Relaxed structures: amorphous Si59La21B15Zr5 oxynitride with 40% N

A learned potential made each cell by melting and quenching, and DFT then relaxed it at 0 K.

A cell of the glass, with its volume free (B6La8N24O35Si23Zr2), relaxed in r2SCAN+rVV10:
98
Lattice="10.962 0 0 0 10.962 0 0 0 10.962" pbc="T T T"
La 4.973 10.453 0.065
O 5.703 4.085 0.18
O 6.71 9.156 0.37
O 1.175 1.298 0.54
N 3.871 2.292 0.489
N 9.516 2.262 0.54
O 0.7 9.194 0.486
Si 0.194 2.675 0.795
O 4.369 7.966 0.933
Si 10.275 9.876 1.013
N 9.273 8.392 1.172
O 6.493 0.868 1.308
La 8.191 4.025 1.319
La 1.997 7.498 1.659
O 3.57 0.125 1.959
B 9.449 7.314 2.023
Si 3.772 1.722 2.156
O 6.287 6.555 2.193
N 0.081 3.454 2.287
Si 5.142 7.706 2.352
O 10.272 10.676 2.402
N 8.584 6.348 2.668
Si 6.542 1.266 2.837
O 2.542 2.505 2.795
O 10.72 7.02 2.751
O 3.912 6.864 3.137
O 2.209 5.063 3.221
B 7.225 6.461 3.202
N 5.527 9.061 3.232
N 7.233 2.812 3.276
Si 1.424 3.577 3.309
N 4.95 1.778 3.425
O 1.835 9.082 3.355
O 7.125 0.154 3.95
Si 9.763 6.04 3.891
La 9.695 2.28 4.019
O 4.824 4.5 3.995
Si 3.545 5.55 4.052
Si 5.777 3.139 4.176
La 3.461 10.339 4.21
La 10.735 9.455 4.26
O 9.706 4.558 4.362
Si 6.552 9.629 4.412
N 7.04 6.44 4.599
O 0.384 0.579 4.911
N 1.01 3.16 4.866
O 7.947 8.934 4.974
N 9.772 7.104 5.289
Si 1.348 1.731 5.604
Si 8.035 7.372 5.627
N 3.341 5.975 5.651
O 1.141 7.874 5.716
O 5.48 9.641 5.739
O 6.136 3.162 5.771
N 2.794 1.06 6.082
B 0.037 7.01 6.05
La 5.698 5.544 6.461
Si 2.238 6.802 6.565
O 8.821 2.386 6.755
N 0.626 6.18 7.045
O 0.514 1.907 7.092
N 7.481 7.084 7.147
O 6.671 0.238 7.264
Si 5.58 10.004 7.385
Si 3.368 1.091 7.642
Zr 6.955 2.13 7.579
Si 10.084 2.621 7.731
B 0.527 4.918 7.7
O 10.327 4.211 7.833
O 2.954 7.517 7.816
O 4.547 2.239 7.875
O 4.182 10.682 7.882
O 0.603 10.271 7.978
O 1.712 4.514 8.246
Si 0.708 0.819 8.446
N 6.043 3.897 8.473
B 4.713 3.405 8.616
Si 6.965 7.647 8.648
N 5.764 8.847 8.56
N 2.279 1.28 9.01
N 10.255 1.543 9.039
La 1.003 8.455 9.219
O 7.687 1.632 9.438
N 5.934 6.432 9.372
O 8.301 8.097 9.535
N 3.785 3.876 9.632
Zr 4.058 7.456 9.691
Si 2.223 4.707 9.81
Si 6.482 4.902 9.8
O 3.053 9.123 10.012
O 8.01 4.856 10.236
Si 9.058 1.197 10.252
N 2.357 6.316 10.326
Si 2.29 2.102 10.558
N 1.343 3.551 10.705
N 9.203 10.477 10.736
B 4.506 3.445 10.858
Si 8.215 9.024 10.889

A cell of the glass, with its volume free (B6La8N24O37Si24Zr2), relaxed in r2SCAN+rVV10:
101
Lattice="11.0678 0 0 0 11.0678 0 0 0 11.0678" pbc="T T T"
B 3.736 1.774 0.041
Si 5.965 0.226 0.241
O 6.529 7.504 0.226
N 7.331 1.338 0.278
O 6.28 3.767 0.336
B 6.278 2.426 0.419
O 2.771 0.966 0.6
N 5.047 1.659 0.606
N 1.534 4.202 0.607
B 1.249 8.108 0.61
N 9.69 6.154 0.74
La 0.2 2.257 0.803
N 2.015 6.925 0.87
O 9.549 11.038 0.92
Si 9.6 7.875 0.958
N 6.411 10.1 1.289
N 11.064 8.643 1.397
Si 6.702 8.478 1.536
Si 1.707 5.479 1.738
B 9.951 5.379 1.87
Si 10.718 10.251 1.933
La 5.154 5.471 1.977
O 8.362 8.254 1.995
O 9.396 2.553 2.136
N 0.862 0.248 2.15
Si 2.444 0.704 2.204
N 0.15 5.424 2.569
La 7.901 0.534 2.818
O 2.348 2.276 2.773
N 2.932 5.034 2.841
N 6.016 7.632 2.807
B 8.673 3.41 2.915
N 8.91 4.882 2.877
O 3.452 11.018 3.196
O 4.842 3.281 3.346
O 9.779 10.22 3.319
Si 3.245 3.5 3.425
O 7.776 2.789 3.752
Si 10.208 5.443 3.925
Zr 7.472 6.891 3.93
O 6.377 5.335 4.055
O 9.664 6.914 4.391
O 6.37 10.259 4.82
O 2.911 3.119 5.045
O 10.583 4.422 5.111
O 1.687 8.682 5.192
La 10.582 8.995 5.174
La 3.22 0.514 5.293
La 6.261 3.547 5.379
O 4.23 8.667 5.597
N 6.923 7.772 5.836
Si 5.801 9.01 5.808
O 5.349 1.374 5.855
Si 6.491 0.259 6.153
O 7.987 0.796 6.247
Si 2.785 8.482 6.368
O 0.217 10.958 6.528
Si 2.948 3.687 6.586
Si 11.065 4.868 6.593
O 8.159 5.616 6.747
N 1.689 4.798 6.8
N 0.164 6.583 6.763
O 4.431 4.15 6.993
B 1.645 6.251 7.022
Si 7.586 7.091 7.237
O 2.621 9.96 7.198
N 5.801 10.119 7.179
O 2.581 2.225 7.312
N 2.606 7.196 7.435
O 10.039 3.984 7.532
O 7.431 3.328 7.74
La 9.738 1.376 7.815
N 8.943 8.08 7.796
Si 1.111 10.377 7.81
Si 8.503 4.517 7.987
Si 10.597 7.529 8.041
O 0.334 8.943 8.071
O 6.425 6.717 8.387
Si 5.498 9.772 8.811
N 1.189 0.498 8.948
Si 2.06 1.89 8.865
La 5.475 4.295 9.172
Si 8.537 9.094 9.232
O 1.02 3.127 9.281
O 10.821 6.506 9.294
O 6.881 8.932 9.289
N 8.786 10.743 9.308
O 2.747 5.218 9.365
N 4.512 8.522 9.351
N 8.383 5.203 9.463
O 5.463 0.011 9.747
Zr 2.857 7.267 9.769
Si 5.804 7.459 9.807
N 3.331 2.584 9.945
O 9.679 1.952 10.136
Si 2.144 3.993 10.174
Si 9.39 6.292 10.159
O 4.807 6.193 10.304
N 9.105 8.051 10.412
O 1.629 8.729 10.501
Si 8.796 0.7 10.656

A cell of the glass, with its volume free (B6La9N25O37Si24Zr2), relaxed in r2SCAN+rVV10:
103
Lattice="11.1025 0 0 0 11.1025 0 0 0 11.1025" pbc="T T T"
N 0.986 10.549 0.148
N 9.965 0.481 0.217
O 3.616 3.011 0.193
Si 0.312 4.237 0.359
N 9.902 3.344 0.601
B 0.242 0.507 0.84
N 8.521 9.204 0.806
N 3.442 0.441 0.873
O 3.2 8.874 0.866
O 5.925 7.457 1.056
La 5.896 9.737 1.135
B 6.978 1.412 1.211
Si 2.33 10.258 1.16
O 1.421 3.671 1.413
N 10.557 5.424 1.359
B 9.453 4.414 1.49
Si 3.01 3.639 1.576
Si 9.054 10.596 1.626
N 5.707 1.798 1.709
O 3.72 5.054 1.752
O 0.618 1.206 1.893
N 7.667 0.414 1.955
Si 4.26 1.188 2.21
La 7.929 7.291 2.186
N 8.332 4.592 2.379
O 1.159 7.192 2.673
O 1.959 10.071 2.707
Si 0.152 5.979 2.79
N 3.424 2.532 2.929
La 3.423 6.931 2.934
La 6.125 3.706 3.073
N 9.958 10.489 3.088
O 6.84 9.155 3.208
O 4.683 10.957 3.184
Zr 0.856 0.311 3.719
O 0.904 4.905 3.798
O 9.918 6.213 3.784
Si 8.77 4.997 4.011
Zr 6.991 0.13 4.086
O 4.841 5.287 4.127
N 7.44 2.068 4.545
O 1.06 2.449 4.471
Si 2.778 2.302 4.575
N 7.422 5.72 4.74
Si 9.743 9.948 4.703
Si 4.023 10.673 4.746
N 2.759 0.634 4.785
N 9.698 3.73 4.772
Si 0.296 3.862 4.907
O 9.751 8.358 4.954
O 3.587 9.139 5.018
O 2.571 6.843 5.222
Si 5.787 5.723 5.377
O 8.274 10.364 5.361
N 11.085 10.646 5.528
Si 8.641 2.614 5.598
O 5.409 10.935 5.577
O 3.314 3.222 5.744
N 5.289 7.246 5.912
Si 3.705 7.754 5.948
La 0.264 7.022 5.988
O 0.725 4.471 6.343
La 7.631 8.043 6.283
O 5.711 4.595 6.597
N 9.566 1.467 6.679
Si 10.97 0.547 6.891
O 1.269 1.503 7.144
N 8.078 3.348 7.073
O 3.014 8.025 7.433
O 9.585 7.438 7.536
Si 6.932 4.414 7.684
La 2.521 3.847 7.796
Si 8.667 2.054 7.981
N 7.508 5.917 8.131
La 5.307 10.559 8.058
O 3.03 10.707 8.062
O 6.614 8.776 8.227
O 1.149 6.342 8.31
Si 1.824 0.552 8.404
O 7.328 1.216 8.523
Si 2.66 6.963 8.626
N 0.213 10.992 8.551
O 3.746 5.793 8.672
Si 8.941 6.566 8.79
O 6.33 3.626 9.056
O 10.117 5.486 9.117
B 0.363 5.454 9.205
O 9.558 2.258 9.314
O 2.318 1.607 9.58
Si 6.449 2.1 9.678
La 5.996 6.984 9.673
N 5.035 1.237 9.776
O 10.009 9.079 9.949
N 1.07 4.556 9.995
O 2.534 7.792 10.019
O 4.602 9.04 10.07
Si 10.827 10.433 10.071
N 8.395 7.302 10.251
Si 3.631 1.539 10.615
B 3.464 8.583 10.614
B 8.957 8.515 10.708
Si 9.197 2.065 10.892
N 7.495 1.989 11.068

A cell of the glass, with its volume free (B6La9N25O37Si24Zr2), relaxed in r2SCAN+rVV10:
103
Lattice="10.9239 0 0 0 10.9239 0 0 0 10.9239" pbc="T T T"
Si 4.856 0.162 0.115
La 9.521 4.607 0.198
La 3.549 7.809 0.232
Si 7.576 9.975 0.266
Si 2.241 1.299 0.584
Si 2.153 4.25 0.68
B 7.745 7.374 0.667
N 0.778 0.547 0.817
O 0.613 4.446 1.037
O 0.879 7.998 0.989
O 7.596 0.409 1.244
Si 6.705 1.761 1.176
O 7.448 3.158 1.3
La 5.657 4.952 1.321
N 7.94 6.115 1.327
N 7.624 8.65 1.256
O 4.747 10.507 1.646
N 3.366 4.223 1.851
O 2.969 1.642 2.034
O 10.112 9.902 2.192
O 5.022 6.983 2.277
Si 0.449 10.909 2.396
O 5.821 1.672 2.62
O 2.605 7.172 2.559
Si 1.249 8.124 2.552
B 8.421 5.882 2.692
O 9.008 4.643 2.881
N 1.7 9.746 2.945
Si 2.956 3.049 2.998
Si 4.905 0.353 3.089
O 1.405 3.341 3.48
Si 3.964 7.084 3.486
La 8.321 9.11 3.512
N 0.094 1.2 3.572
La 7.954 2.832 3.693
O 8.291 6.777 3.712
O 6.136 4.486 3.831
B 0.354 2.627 3.867
O 0.49 7.547 3.884
O 6.033 10.32 3.861
N 3.645 0.339 4.26
Si 2.676 9.85 4.34
N 3.89 3.003 4.42
N 3.899 8.549 4.401
O 4.056 5.885 4.62
Si 4.804 4.381 4.769
N 10.276 2.953 4.922
Si 5.347 9.315 5.01
N 8.728 0.615 5.162
Si 10.341 1.206 5.195
O 6.486 8.219 5.215
Si 0.387 8.159 5.397
N 9.739 8.677 5.591
O 6.209 1.867 5.831
N 1.656 9.417 5.754
O 7.893 3.83 5.889
Zr 4.228 1.45 6.027
La 7.606 6.366 6.053
Si 9.601 3.826 6.243
B 8.287 10.897 6.232
N 9.819 5.447 6.335
N 0.509 0.958 6.421
N 4.866 10.145 6.407
N 5.269 4.214 6.486
O 0.853 7.162 6.658
Si 6.657 3.164 6.755
Si 1.051 10.471 7.075
O 3.096 2.78 7.246
La 3.364 7.809 7.152
Si 9.405 8.972 7.202
N 8.008 10.041 7.242
Si 10.582 6.287 7.532
N 9.629 2.859 7.587
Si 3.988 4.128 7.705
N 3.078 5.497 7.901
O 10.721 9.685 7.897
O 9.415 7.5 7.955
Zr 5.949 9.984 8.08
O 5.962 7.945 8.179
O 5.122 1.048 8.286
N 7.176 2.7 8.344
O 7.051 5.606 8.267
N 1.94 0.006 8.43
La 0.888 2.458 8.372
B 8.667 2.741 8.641
N 0.329 5.467 8.86
O 3.917 9.481 8.944
O 4.748 3.59 9.088
Si 1.937 5.924 9.101
Si 5.722 2.282 9.188
Si 6.514 6.758 9.223
O 2.153 7.567 9.238
B 3.014 10.525 9.219
O 9.144 2.673 9.915
O 8.661 10.141 10.037
O 7.741 7.292 10.165
O 5.296 6.496 10.311
O 6.017 10.071 10.391
N 3.254 0.203 10.548
La 10.808 9.596 10.479
O 2.583 5.459 10.567
O 2.154 2.768 10.706
N 5.623 1.707 10.82

A cell of the glass, with its volume free (B6La8N24O37Si24Zr2), relaxed in r2SCAN+rVV10:
101
Lattice="10.9371 0 0 0 10.9371 0 0 0 10.9371" pbc="T T T"
Si 8.958 6.419 0.006
O 10.234 10.463 0.024
O 6.424 2.983 0.189
O 7.79 5.332 0.23
Si 5.922 0.029 0.332
Si 0.859 10.769 0.329
O 0.954 1.456 0.562
O 1.162 5.82 0.677
O 5.473 9.553 0.993
Si 8.957 10.858 1.013
N 8.981 1.533 1.32
Si 8.256 8.197 1.538
O 6.084 0.964 1.644
O 9.385 6.92 1.568
Si 5.94 2.599 1.728
O 1.175 10.086 1.768
La 1.961 3.105 2.236
La 2.282 7.315 2.216
N 8.744 9.659 2.164
N 4.483 3.217 2.283
O 9.55 3.92 2.402
N 6.923 7.719 2.485
Si 5.616 9.014 2.532
Si 8.739 2.525 2.626
O 7.189 3.098 2.719
B 5.686 6.915 2.72
N 4.533 7.733 2.803
O 5.779 5.555 2.863
O 2.986 5.233 2.973
Si 4.462 4.58 3.257
Si 1.437 10.648 3.291
O 2.511 0.88 3.366
La 8.354 5.542 3.513
O 5.996 9.996 3.708
O 1.794 9.152 3.859
O 9.071 1.847 4.09
O 0.711 2.755 4.095
O 0.099 0.158 4.158
O 10.155 6.662 4.527
La 8.048 9.527 4.579
Si 10.603 1.691 4.655
O 4.605 4.47 4.881
N 5.679 2.105 4.996
B 2.253 8.908 5.176
O 7.315 7.299 5.329
B 6.115 0.988 5.494
O 3.187 9.728 5.661
Si 10.879 7.33 5.786
N 1.611 7.801 5.793
Si 5.555 3.561 5.875
La 3.099 1.433 5.952
N 7.05 4.542 6.105
O 9.939 8.667 6.178
N 6.467 10.828 6.178
O 10.488 1.722 6.266
Si 7.098 6.341 6.603
O 8.92 10.792 7.02
N 1.676 3.094 7.104
O 3.124 6.008 7.186
La 4.9 8.943 7.184
N 4.685 3.077 7.273
N 0.237 6.505 7.286
Si 0.093 2.723 7.442
Si 1.899 7.032 7.358
Si 8.096 4.324 7.483
O 5.837 6.732 7.515
Si 10.011 9.681 7.475
Si 7.363 0.063 7.628
O 0.603 10.153 7.635
N 9.783 3.947 7.71
N 8.418 6.059 7.678
N 3.25 0.04 7.973
Zr 3.019 4.235 8.144
Si 10.016 5.684 8.175
O 7.24 1.472 8.407
N 6.943 9.578 8.438
N 2.406 8.235 8.496
Si 1.998 9.906 8.458
O 7.202 3.958 8.791
O 9.511 9.066 8.888
O 0.024 1.947 8.964
Zr 5.564 2.656 9.195
O 4.661 8.343 9.429
N 1.689 5.319 9.471
Si 3.326 0.701 9.573
O 4.592 4.45 9.598
B 3.391 7.913 9.632
Si 8.029 9.214 9.613
N 2.774 2.329 9.742
N 10.139 5.727 9.929
La 5.791 6.247 9.917
N 4.949 0.714 10.108
Si 1.148 2.379 10.102
N 2.027 10.474 10.101
B 0.546 5.098 10.415
La 8.798 3.225 10.481
B 2.142 6.115 10.55
N 8.059 7.929 10.729
O 0.407 3.685 10.821
N 3.131 7.088 10.767
O 7.652 10.574 10.777

A cell of the glass, with its volume free (B6La9N25O37Si24Zr2), relaxed in r2SCAN+rVV10:
103
Lattice="11.2601 0 0 0 11.2601 0 0 0 11.2601" pbc="T T T"
O 9.36 10.405 0.138
O 9.841 2.056 0.621
N 6.633 7.929 0.618
B 0.631 7.031 0.788
O 4.047 8.941 0.813
Si 9.184 0.594 0.912
O 8 5.646 0.893
La 5.252 3.806 1.212
N 7.486 0.799 1.266
Zr 8.748 3.597 1.416
O 3.428 5.501 1.547
O 3.685 2.301 1.594
O 0.607 7.921 1.69
B 8.749 6.227 1.987
O 9.941 0.147 2.274
N 9.78 5.292 2.316
Si 6.976 8.215 2.285
N 8.411 7.408 2.62
O 7.528 9.794 2.605
Si 7.059 0.098 2.812
O 1.599 1.13 2.809
O 7.217 3.314 2.807
La 10.041 9.08 2.819
Si 2.803 2.246 2.899
Si 2.986 5.245 3.068
La 3.601 8.676 3.078
N 1.989 3.777 3.199
O 5.673 8.017 3.201
O 5.493 0.141 3.256
Zr 11.07 1.244 3.586
N 9.642 3.078 3.661
O 4.324 4.683 3.912
Si 9.992 4.795 3.909
O 2.509 6.582 3.888
N 7.868 0.909 4.13
Si 8.012 2.652 4.118
N 3.809 2.075 4.336
Si 4.634 0.59 4.649
O 0.211 5.01 4.579
O 10.906 10.838 4.604
Si 1.257 3.747 4.731
N 3.574 10.518 4.792
O 10.069 8.188 4.933
O 9.139 5.608 5.094
O 0.499 2.379 5.15
Si 4.003 3.613 5.162
O 7.817 3.191 5.619
O 7.348 9.909 5.567
Si 7.403 0.3 5.729
B 2.611 10.611 5.798
N 2.429 4.093 5.92
Si 9.353 7.055 5.89
N 5.793 0.89 6.002
N 5.15 3.634 6.33
La 1.607 6.553 6.306
N 1.811 9.416 6.302
O 2.33 0.532 6.488
La 10.611 9.833 6.533
N 7.942 7.468 6.658
La 9.834 2.741 6.8
O 5.425 8.451 6.824
Si 7.018 8.857 6.799
N 8.629 0.534 6.927
O 10.581 7.045 7.044
Si 5.411 2.192 7.131
O 0.08 4.385 7.14
La 6.78 5.121 7.344
B 2.468 8.942 7.375
Si 1.63 3.993 7.556
Si 2.543 1.146 7.978
O 1.534 2.442 8.075
Si 4.698 7.776 8.128
N 4.139 1.642 8.214
O 4.905 6.184 8.15
N 3.011 8.059 8.173
N 7.177 9.874 8.27
N 2.007 5.362 8.4
Si 8.295 11.176 8.473
N 6.264 2.84 8.59
N 8.893 3.762 8.651
O 9.813 10.455 8.863
N 2.093 0.001 9.095
La 10.169 5.891 9.168
B 6.287 9.619 9.363
Si 4.832 2.458 9.548
Si 7.776 2.819 9.476
N 5.372 8.494 9.499
O 7.814 6.341 9.633
N 7.927 1.031 9.751
B 1.354 10.669 9.933
O 10.077 8.073 10.145
O 3.997 3.621 10.248
La 3.28 5.846 10.21
Si 10.188 9.626 10.25
N 6.2 10.325 10.632
O 0.509 10.007 10.662
O 5.434 1.62 10.846
Si 6.718 0.61 10.964
O 7.519 3.343 11.035
O 5.607 5.631 10.984
Si 6.99 6.455 11.012
O 0.728 6.169 11.128
Si 5.378 8.896 11.19
